Relaxed surfaces of RuIr8 (I4/mmm)

Miller indices refer to the conventional cell with roughly a = 8.1 Å, c = 3.8 Å. A slab's termination, or an adsorbate's site, needn't be the most stable one. Unless it was free, the lattice is the bulk crystal's, which may come from another functional.

A (301) slab (40 Ir and 5 Ru atoms), relaxed in r2SCAN:
45
Lattice="8.1387 0 0 4.0678 7.0492 0 0 0 23.3055" pbc="T T F"
Ru 2.717 1.569 7.301
Ir 5.418 1.567 7.273
Ir 8.14 1.554 7.282
Ir 4.065 3.909 7.273
Ir 6.786 3.919 7.276
Ir 9.492 3.917 7.277
Ir 5.415 6.274 7.282
Ir 8.137 6.264 7.277
Ir 10.858 6.27 7.274
Ru -0.001 0 9.418
Ir 2.699 0.009 9.424
Ir 1.357 2.333 9.424
Ir 4.063 2.347 9.425
Ir 6.787 2.341 9.455
Ir 5.42 4.709 9.455
Ir 8.14 4.701 9.453
Ir 10.854 4.714 9.45
Ir 9.508 7.045 9.45
Ir 1.349 0.779 11.639
Ir 6.783 0.764 11.641
Ir 4.052 5.494 11.641
Ir 4.077 0.772 11.653
Ir 2.706 3.145 11.653
Ir 5.434 3.138 11.666
Ir 8.138 3.153 11.665
Ir 6.799 5.473 11.665
Ru 9.495 5.483 11.653
Ir 2.719 1.57 13.88
Ir 5.426 1.584 13.882
Ir 8.134 1.576 13.851
Ir 4.083 3.908 13.882
Ru 6.783 3.917 13.888
Ir 9.482 3.921 13.855
Ir 5.43 6.257 13.851
Ir 8.135 6.252 13.855
Ir 10.849 6.265 13.852
Ir 2.718 0.008 16.032
Ir 5.429 0 16.028
Ir 1.365 2.35 16.032
Ru 4.066 2.348 16.004
Ir 6.781 2.363 16.024
Ir 2.713 4.702 16.028
Ir 5.436 4.692 16.024
Ir 8.131 4.696 16.032
Ir 12.203 7.047 16.029

A (211) slab (32 Ir and 4 Ru atoms), relaxed in r2SCAN with the first 12 atoms held:
36
Lattice="6.0671 0 0 -1.8189 7.9328 0 0 0 24.1203" pbc="T T F"
Ir 2.435 6.131 10.742
Ir 3.661 0.839 10.75
Ir 3.042 3.475 10.753
Ir 1.194 1.665 11.621
Ir 0.6 4.306 11.629
Ir -0.006 6.962 11.619
Ru 4.855 2.504 12.506
Ir 4.248 5.133 12.52
Ir 3.642 7.808 12.491
Ir 3.042 0.702 13.382
Ir 2.448 3.344 13.391
Ir 1.829 5.979 13.393
Ir 0.558 0.137 7.372
Ir -0.041 2.765 7.364
Ru -0.644 5.422 7.369
Ir 4.285 0.976 8.161
Ir 3.701 3.643 8.159
Ir 3.1 6.274 8.158
Ir 1.872 1.819 8.917
Ir 1.259 4.467 8.889
Ir 0.642 7.104 8.898
Ru 0.002 0.003 9.892
Ir -0.595 2.632 9.913
Ir -1.191 5.308 9.872
Ir 0.588 1.532 14.222
Ir -0.025 4.164 14.223
Ir -0.623 6.811 14.23
Ir 4.191 2.361 15.216
Ru 3.592 5.002 15.202
Ir 2.978 7.627 15.241
Ir 2.383 0.546 15.972
Ir 1.778 3.2 15.968
Ir 1.184 5.824 15.974
Ir 0.039 1.398 16.76
Ir -0.576 4.057 16.76
Ir -1.178 6.672 16.76

A (110) slab (24 Ir and 3 Ru atoms), relaxed in r2SCAN:
27
Lattice="3.8359 0 0 1.9179 5.756 0 0 0 29.7539" pbc="T T F"
Ir 1.918 0 7.298
Ir 3.836 1.922 7.304
Ir 1.918 3.834 7.304
Ru 0 0 9.087
Ir 1.918 1.892 9.109
Ir 3.836 3.864 9.109
Ir 1.918 0 11.026
Ir 3.836 1.915 11.033
Ir 1.918 3.841 11.033
Ir 0 0 12.978
Ir 1.918 1.913 12.973
Ir 3.836 3.843 12.973
Ru 1.918 0 14.877
Ir 3.836 1.895 14.877
Ir 1.918 3.861 14.877
Ir 0 0 16.775
Ir 1.918 1.913 16.781
Ir 3.836 3.843 16.781
Ir 1.918 0 18.728
Ir 3.836 1.915 18.721
Ir 1.918 3.841 18.721
Ir 1.918 1.892 20.645
Ir 3.836 3.864 20.645
Ru 0 0 20.667
Ir 1.918 0 22.456
Ir 3.836 1.922 22.45
Ir 1.918 3.834 22.45

A (411) slab (48 Ir and 6 Ru atoms), relaxed in r2SCAN:
54
Lattice="8.1387 0 0 1.3591 8.8955 0 0 0 24.3627" pbc="T T F"
Ir 4.075 2.143 7.335
Ir 1.358 2.156 7.342
Ir 6.775 2.153 7.339
Ru 0.002 0.003 7.903
Ir 4.063 8.875 7.867
Ir 6.793 8.881 7.873
Ir 2.708 6.622 8.455
Ir 5.429 6.62 8.459
Ir 8.146 6.619 8.462
Ir 4.076 4.348 8.918
Ir 1.361 4.357 8.91
Ir 6.779 4.353 8.916
Ru 5.425 2.101 9.534
Ir 8.124 2.083 9.545
Ir 2.731 2.111 9.565
Ir 8.142 8.676 10.148
Ir 2.711 8.664 10.151
Ir 5.434 8.673 10.169
Ir 1.361 6.382 10.77
Ir 4.068 6.384 10.766
Ir 6.787 6.394 10.77
Ru 2.713 4.123 11.276
Ir 5.413 4.113 11.268
Ir 8.158 4.136 11.288
Ir 6.775 1.849 11.86
Ir 1.364 1.857 11.866
Ir 4.073 1.858 11.857
Ir 1.355 8.485 12.497
Ir 4.082 8.493 12.503
Ir 6.784 8.484 12.506
Ir 2.699 6.206 13.075
Ir 5.444 6.229 13.095
Ru 8.143 6.219 13.087
Ir 4.07 3.947 13.593
Ir 1.357 3.96 13.593
Ir 6.789 3.958 13.597
Ir 2.715 1.666 14.215
Ir 5.423 1.669 14.194
Ir 8.145 1.678 14.211
Ru 5.432 8.241 14.829
Ir 8.125 8.231 14.797
Ir 2.732 8.259 14.817
Ir 4.078 5.989 15.446
Ir 6.78 5.993 15.444
Ir 1.357 5.985 15.453
Ir 2.711 3.723 15.9
Ir 5.427 3.722 15.904
Ir 8.148 3.72 15.908
Ru 1.357 1.443 16.46
Ir 4.063 1.461 16.49
Ir 6.794 1.467 16.495
Ir 1.36 8.186 17.021
Ir 4.082 8.189 17.023
Ir 6.782 8.199 17.027

A (211) slab (32 Ir and 4 Ru atoms), relaxed in r2SCAN:
36
Lattice="6.0671 0 0 -1.8189 7.9328 0 0 0 24.1162" pbc="T T F"
Ir 2.368 1.936 7.364
Ir 1.764 4.587 7.364
Ir 1.163 7.219 7.368
Ir 0.637 0.138 8.168
Ir 0.027 2.803 8.156
Ru -0.557 5.437 8.186
Ir 4.296 0.987 8.915
Ir 3.688 3.631 8.902
Ir 3.088 6.275 8.906
Ir 1.811 1.802 9.908
Ir 1.198 4.453 9.888
Ir 0.577 7.092 9.891
Ir 4.812 5.294 10.736
Ru 4.207 7.924 10.747
Ir 5.423 2.622 10.763
Ir 3.652 0.833 11.624
Ir 3.037 3.473 11.632
Ir 2.426 6.132 11.616
Ir 1.202 1.672 12.492
Ir 0.61 4.305 12.5
Ir -0.002 6.964 12.484
Ru 4.896 2.513 13.369
Ir 4.291 5.143 13.38
Ir 3.679 7.815 13.353
Ir 3.043 0.702 14.208
Ir 2.459 3.345 14.225
Ir 1.837 5.984 14.229
Ir 0.559 1.518 15.201
Ir -0.053 4.162 15.21
Ir -0.652 6.806 15.214
Ir 4.217 2.367 15.949
Ru 3.593 5 15.93
Ir 3.008 7.634 15.96
Ir 1.873 3.218 16.749
Ir 2.486 0.569 16.752
Ir 1.272 5.85 16.752

A (411) slab (96 Ir and 12 Ru atoms), relaxed in r2SCAN:
108
Lattice="8.1387 0 0 2.7181 17.791 0 0 0 24.9721" pbc="T T F"
Ir 1.372 4.632 7.362
Ir 4.055 4.627 7.359
Ru 6.784 4.645 7.367
Ir 2.713 2.445 7.898
Ir 5.441 2.475 7.895
Ir 8.125 2.474 7.888
Ir 4.064 11.276 7.925
Ir 6.789 11.288 7.925
Ir 9.504 11.279 7.923
Ir 1.351 0.201 8.489
Ir 4.068 0.205 8.486
Ir 6.786 0.21 8.484
Ir 2.709 9.084 8.462
Ir 5.432 9.097 8.455
Ir 8.144 9.089 8.457
Ir 1.367 6.839 8.945
Ir 6.773 6.835 8.933
Ru 4.072 6.834 8.968
Ir 2.717 15.74 9.044
Ir 8.142 15.729 9.037
Ru 5.431 15.734 9.062
Ir 4.078 13.482 9.482
Ir 6.78 13.486 9.468
Ir 9.5 13.477 9.475
Ir 2.721 4.577 9.591
Ir 5.434 4.585 9.554
Ir 8.127 4.57 9.562
Ir 5.434 11.195 10.147
Ir 1.351 2.25 10.196
Ir 6.785 2.245 10.2
Ir 4.074 2.254 10.197
Ir 2.711 11.187 10.153
Ir 8.142 11.182 10.155
Ru 1.357 8.868 10.734
Ir 4.059 8.861 10.738
Ir 6.799 8.88 10.754
Ru 2.717 17.779 10.773
Ir 5.416 17.769 10.767
Ir 8.16 17.786 10.791
Ir 2.716 6.622 11.288
Ir 5.419 6.606 11.294
Ir 8.148 6.616 11.317
Ir 4.071 15.514 11.311
Ir 6.783 15.502 11.313
Ir 9.506 15.515 11.347
Ir 1.368 4.333 11.92
Ir 4.07 4.316 11.923
Ir 6.775 4.321 11.914
Ir 2.721 13.234 11.867
Ir 5.433 13.22 11.864
Ir 8.137 13.225 11.862
Ir 2.729 2.074 12.517
Ru 5.427 2.062 12.503
Ir 8.124 2.051 12.501
Ir 4.088 10.981 12.471
Ru 6.786 10.97 12.469
Ir 9.484 10.958 12.455
Ir 8.143 8.716 13.049
Ir 2.706 8.699 13.052
Ir 5.438 8.711 13.058
Ir 4.071 17.589 13.105
Ir 6.794 17.599 13.11
Ir 9.498 17.603 13.108
Ir 5.425 15.308 13.625
Ir 1.358 6.41 13.684
Ir 4.065 6.417 13.655
Ir 6.794 6.426 13.678
Ir 2.721 15.309 13.661
Ir 8.147 15.321 13.659
Ru 2.717 4.164 14.238
Ir 5.414 4.152 14.218
Ir 8.154 4.171 14.234
Ru 4.075 13.044 14.199
Ir 6.771 13.037 14.181
Ir 9.515 13.055 14.205
Ir 1.363 1.846 14.819
Ir 6.778 1.837 14.825
Ir 4.071 1.851 14.817
Ir 2.723 10.782 14.776
Ir 5.427 10.787 14.772
Ir 8.139 10.778 14.775
Ir 6.779 8.447 15.418
Ir 1.353 8.455 15.381
Ir 4.085 8.462 15.41
Ir 2.714 17.342 15.49
Ir 5.431 17.346 15.497
Ir 8.151 17.338 15.504
Ir 4.075 15.084 15.928
Ir 6.789 15.095 15.935
Ru 9.5 15.089 15.91
Ir 2.707 6.194 16.027
Ir 5.44 6.197 16.039
Ru 8.141 6.198 16.004
Ir 1.365 3.948 16.51
Ir 4.069 3.943 16.515
Ir 6.781 3.935 16.517
Ir 2.723 12.832 16.483
Ir 5.426 12.822 16.488
Ir 8.145 12.827 16.486
Ir 5.424 1.744 17.047
Ir 2.709 1.753 17.049
Ir 8.149 1.756 17.047
Ir 4.088 10.558 17.084
Ir 6.772 10.557 17.077
Ir 9.5 10.588 17.074
Ir 2.702 8.4 17.61
Ru 5.429 8.388 17.606
Ir 8.158 8.405 17.614

A (101) slab (24 Ir and 3 Ru atoms), relaxed in r2SCAN with the first 9 atoms held:
27
Lattice="6.0671 0 0 0.6063 6.0368 0 0 0 23.6778" pbc="T T F"
Ir 3.042 0.907 10.68
Ir 1.207 2.936 10.68
Ru 5.461 4.94 10.68
Ir 0.6 0.543 11.832
Ir 4.855 2.582 11.843
Ir 3.055 4.572 11.843
Ir 4.248 0.164 12.987
Ir 2.435 2.203 12.998
Ir 0.587 4.211 12.987
Ir 4.202 1.994 7.378
Ir 2.404 3.982 7.378
Ru 6.642 6.008 7.381
Ir 1.803 1.631 8.299
Ir 6.058 3.672 8.298
Ir 4.259 5.661 8.298
Ir 5.488 1.278 9.526
Ir 1.82 5.333 9.526
Ir 3.679 3.328 9.554
Ir 6.032 1.819 14.124
Ru 4.22 3.818 14.144
Ir 2.413 5.82 14.124
Ir 3.651 1.481 15.379
Ir 1.838 3.485 15.379
Ir 6.077 5.497 15.365
Ir 1.249 1.13 16.289
Ir 5.488 3.147 16.291
Ir 3.68 5.146 16.291

A (100) slab (48 Ir and 6 Ru atoms), relaxed in r2SCAN with the first 24 atoms held:
54
Lattice="7.6717 0 0 0 8.1402 0 0 0 26.6564" pbc="T T F"
Ir 1.918 1.342 11.28
Ir 5.754 1.342 11.28
Ir 1.918 4.07 11.306
Ir 5.754 4.07 11.306
Ir 1.918 6.799 11.28
Ir 5.754 6.799 11.28
Ir 0 0 12.641
Ir 3.836 0 12.641
Ir 0 2.728 12.667
Ir 3.836 2.728 12.667
Ir 0 5.412 12.667
Ir 3.836 5.412 12.667
Ir 1.918 1.368 14.009
Ir 5.754 1.368 14.009
Ru 1.918 4.07 14.009
Ru 5.754 4.07 14.009
Ir 1.918 6.773 14.009
Ir 5.754 6.773 14.009
Ir 0 0 15.376
Ir 3.836 0 15.376
Ir 0 2.728 15.35
Ir 3.836 2.728 15.35
Ir 0 5.412 15.35
Ir 3.836 5.412 15.35
Ir 7.668 0 7.394
Ir 7.669 2.716 7.38
Ir 7.669 5.425 7.38
Ir 1.884 1.342 8.623
Ir 5.78 1.345 8.628
Ir 1.879 4.07 8.614
Ir 5.784 4.07 8.619
Ir 1.884 6.799 8.623
Ir 5.78 6.795 8.628
Ru 3.832 0 9.877
Ir 3.83 2.708 9.86
Ir 3.83 5.432 9.86
Ru 7.669 0 9.955
Ir 0 2.701 9.992
Ir 0 5.439 9.992
Ir 1.919 1.344 16.711
Ir 1.919 4.07 16.655
Ir 1.919 6.796 16.711
Ir 5.759 1.346 16.818
Ir 5.759 4.07 16.805
Ir 5.759 6.794 16.818
Ru 0.053 0 18.02
Ru 3.788 0 18.019
Ir 0.036 2.715 18.044
Ir 3.808 2.713 18.035
Ir 0.036 5.425 18.044
Ir 3.808 5.427 18.035
Ir 1.921 1.342 19.279
Ir 1.922 4.07 19.28
Ir 1.921 6.798 19.279

A (100) slab (48 Ir and 6 Ru atoms), relaxed in r2SCAN:
54
Lattice="7.6717 0 0 0 8.1402 0 0 0 26.6303" pbc="T T F"
Ru 7.666 0 7.391
Ir 7.666 2.721 7.382
Ir 7.666 5.419 7.382
Ir 1.867 1.347 8.596
Ir 5.792 1.351 8.614
Ir 1.884 4.07 8.621
Ir 5.782 4.07 8.629
Ir 1.867 6.793 8.596
Ir 5.792 6.789 8.614
Ir 3.832 0 9.836
Ir 7.667 0 9.939
Ir 3.833 2.723 9.864
Ir 3.833 5.417 9.864
Ir 7.664 2.727 9.999
Ir 7.664 5.413 9.999
Ir 1.917 1.368 11.287
Ir 5.756 1.364 11.314
Ru 1.919 4.07 11.28
Ru 5.757 4.07 11.316
Ir 1.917 6.772 11.287
Ir 5.756 6.776 11.314
Ir 3.83 0 12.629
Ir 0.004 2.73 12.636
Ir 3.831 2.725 12.612
Ir 0.004 5.411 12.636
Ir 3.831 5.415 12.612
Ir 0.004 0 12.666
Ir 1.914 1.34 13.994
Ir 5.759 1.345 14.018
Ir 1.914 4.07 13.964
Ir 5.76 4.07 14.001
Ir 1.914 6.8 13.994
Ir 5.759 6.796 14.018
Ru 3.833 0 15.314
Ru 7.671 0 15.35
Ir 0.001 2.702 15.343
Ir 3.834 2.706 15.317
Ir 0.001 5.438 15.343
Ir 3.834 5.434 15.317
Ir 1.926 1.343 16.631
Ir 1.926 6.798 16.631
Ir 1.923 4.07 16.691
Ir 5.757 1.347 16.766
Ir 5.758 4.07 16.794
Ir 5.757 6.793 16.766
Ir 0.034 0 18.01
Ir 3.808 0 18.002
Ir 0.051 2.723 18.035
Ir 3.797 2.719 18.017
Ir 0.051 5.417 18.035
Ir 3.797 5.421 18.017
Ir 1.924 1.349 19.248
Ru 1.923 4.07 19.24
Ir 1.924 6.791 19.248

A (001) slab (48 Ir and 6 Ru atoms), relaxed in r2SCAN:
54
Lattice="8.1402 0 0 0 8.1402 0 0 0 24.0096" pbc="T T F"
Ru 0 0 7.294
Ir 2.729 0 7.303
Ir 5.411 0 7.303
Ir 0 2.729 7.303
Ir 2.717 2.717 7.297
Ir 5.423 2.717 7.297
Ir 0 5.411 7.303
Ir 2.717 5.423 7.297
Ir 5.423 5.423 7.297
Ir 1.337 1.337 9.097
Ir 6.803 1.337 9.097
Ir 4.07 1.38 9.121
Ir 1.38 4.07 9.121
Ru 4.07 4.07 9.1
Ir 6.761 4.07 9.121
Ir 1.337 6.803 9.097
Ir 4.07 6.761 9.121
Ir 6.803 6.803 9.097
Ru 0 0 11.048
Ir 2.705 0 11.043
Ir 5.436 0 11.043
Ir 0 2.705 11.043
Ir 2.726 2.726 11.05
Ir 5.415 2.726 11.05
Ir 0 5.436 11.043
Ir 2.726 5.415 11.05
Ir 5.415 5.415 11.05
Ir 1.344 1.344 12.96
Ir 6.796 1.344 12.96
Ir 4.07 1.366 12.966
Ir 1.366 4.07 12.966
Ru 4.07 4.07 12.962
Ir 6.775 4.07 12.966
Ir 1.344 6.796 12.96
Ir 4.07 6.775 12.966
Ir 6.796 6.796 12.96
Ru 0 0 14.91
Ir 2.691 0 14.889
Ir 5.45 0 14.889
Ir 0 2.691 14.889
Ir 2.733 2.733 14.913
Ir 5.407 2.733 14.913
Ir 0 5.45 14.889
Ir 2.733 5.407 14.913
Ir 5.407 5.407 14.913
Ir 4.07 1.341 16.707
Ir 1.353 1.353 16.712
Ir 6.787 1.353 16.712
Ir 1.341 4.07 16.707
Ru 4.07 4.07 16.715
Ir 6.799 4.07 16.707
Ir 1.353 6.787 16.712
Ir 4.07 6.799 16.707
Ir 6.787 6.787 16.712

A (101) slab (48 Ir and 6 Ru atoms), relaxed in r2SCAN:
54
Lattice="8.1402 0 0 0 8.9987 0 0 0 24.8297" pbc="T T F"
Ru 0 0.049 7.376
Ir 2.731 0.06 7.376
Ir 5.409 0.06 7.376
Ir 1.337 2.027 8.438
Ir 6.803 2.027 8.438
Ir 4.07 2.058 8.438
Ir 0 6.563 8.501
Ir 2.718 6.57 8.489
Ir 5.422 6.57 8.489
Ir 0 4.097 9.436
Ir 2.72 4.115 9.436
Ir 5.421 4.115 9.436
Ir 1.337 8.582 9.526
Ir 6.803 8.582 9.526
Ir 4.07 8.562 9.568
Ru 0 1.633 10.696
Ir 2.705 1.636 10.703
Ir 5.436 1.636 10.703
Ir 1.375 6.116 10.714
Ru 4.07 6.116 10.702
Ir 6.765 6.116 10.714
Ir 1.341 3.678 11.808
Ir 4.07 3.697 11.803
Ir 6.799 3.678 11.808
Ir 0 8.195 11.854
Ir 2.73 8.163 11.864
Ir 5.411 8.163 11.864
Ir 1.34 1.242 12.965
Ir 4.07 1.209 12.976
Ir 6.8 1.242 12.965
Ir 0 5.707 13.027
Ir 2.729 5.726 13.022
Ir 5.411 5.726 13.022
Ru 0 3.289 14.128
Ir 2.695 3.289 14.116
Ir 5.445 3.289 14.116
Ir 1.366 7.769 14.127
Ru 4.07 7.772 14.134
Ir 6.775 7.769 14.127
Ir 0 0.843 15.262
Ir 2.733 0.823 15.303
Ir 5.407 0.823 15.303
Ir 1.351 5.289 15.393
Ir 4.07 5.308 15.394
Ir 6.79 5.289 15.393
Ir 1.352 2.834 16.34
Ir 4.07 2.841 16.329
Ir 6.788 2.834 16.34
Ir 0 7.347 16.392
Ir 2.733 7.377 16.392
Ir 5.407 7.377 16.392
Ir 1.339 0.346 17.453
Ir 6.801 0.346 17.453
Ru 4.07 0.357 17.454

A (321) slab (48 Ir and 6 Ru atoms), relaxed in r2SCAN:
54
Lattice="6.0671 0 0 -3.0315 10.7658 0 0 0 26.7322" pbc="T T F"
Ir 1.788 1.482 7.403
Ir -0.557 2.511 7.999
Ir -0.662 9.744 8.021
Ru 0.044 0.005 8.608
Ir 3.064 3.486 8.593
Ir -0.067 7.191 8.647
Ir 3.714 0.98 9.086
Ir 0.593 4.617 9.182
Ir 3.665 8.211 9.223
Ir 4.23 5.619 9.749
Ir 1.198 2.063 9.841
Ir 1.269 9.205 9.755
Ir 1.829 6.663 10.378
Ru 4.848 3.11 10.454
Ir -1.215 10.252 10.494
Ir 5.444 0.523 11.11
Ir 2.443 4.131 11.074
Ir -0.618 7.699 11.151
Ir 3.042 1.544 11.733
Ir -0.037 5.13 11.735
Ir 3.008 8.714 11.796
Ir 0.594 2.568 12.395
Ru 3.612 6.155 12.37
Ir 0.617 9.751 12.428
Ir 4.231 3.602 13.021
Ir 1.225 7.184 13.036
Ir -1.808 10.75 13.065
Ir 4.872 1.009 13.711
Ir 1.812 4.627 13.667
Ir -1.22 8.192 13.697
Ir 2.442 2.043 14.337
Ir -0.612 5.626 14.304
Ru 2.459 9.222 14.362
Ir 3.063 6.663 14.937
Ir -0.006 3.067 15
Ir 0.041 10.247 14.998
Ir 3.659 4.088 15.622
Ir 0.622 7.678 15.581
Ir 0.592 0.48 15.658
Ir 1.219 5.125 16.238
Ru 4.254 1.501 16.278
Ir -1.825 8.713 16.354
Ir 1.838 2.548 16.892
Ir -1.265 6.172 16.977
Ir 1.842 9.758 16.983
Ir 2.406 7.166 17.509
Ir -0.678 3.631 17.646
Ir -0.589 10.76 17.55
Ir -0.029 1.125 18.14
Ru 2.991 4.606 18.124
Ir 0.072 8.185 18.085
Ir 3.593 2.1 18.733
Ir 0.666 5.633 18.712
Ir 1.247 3.129 19.329
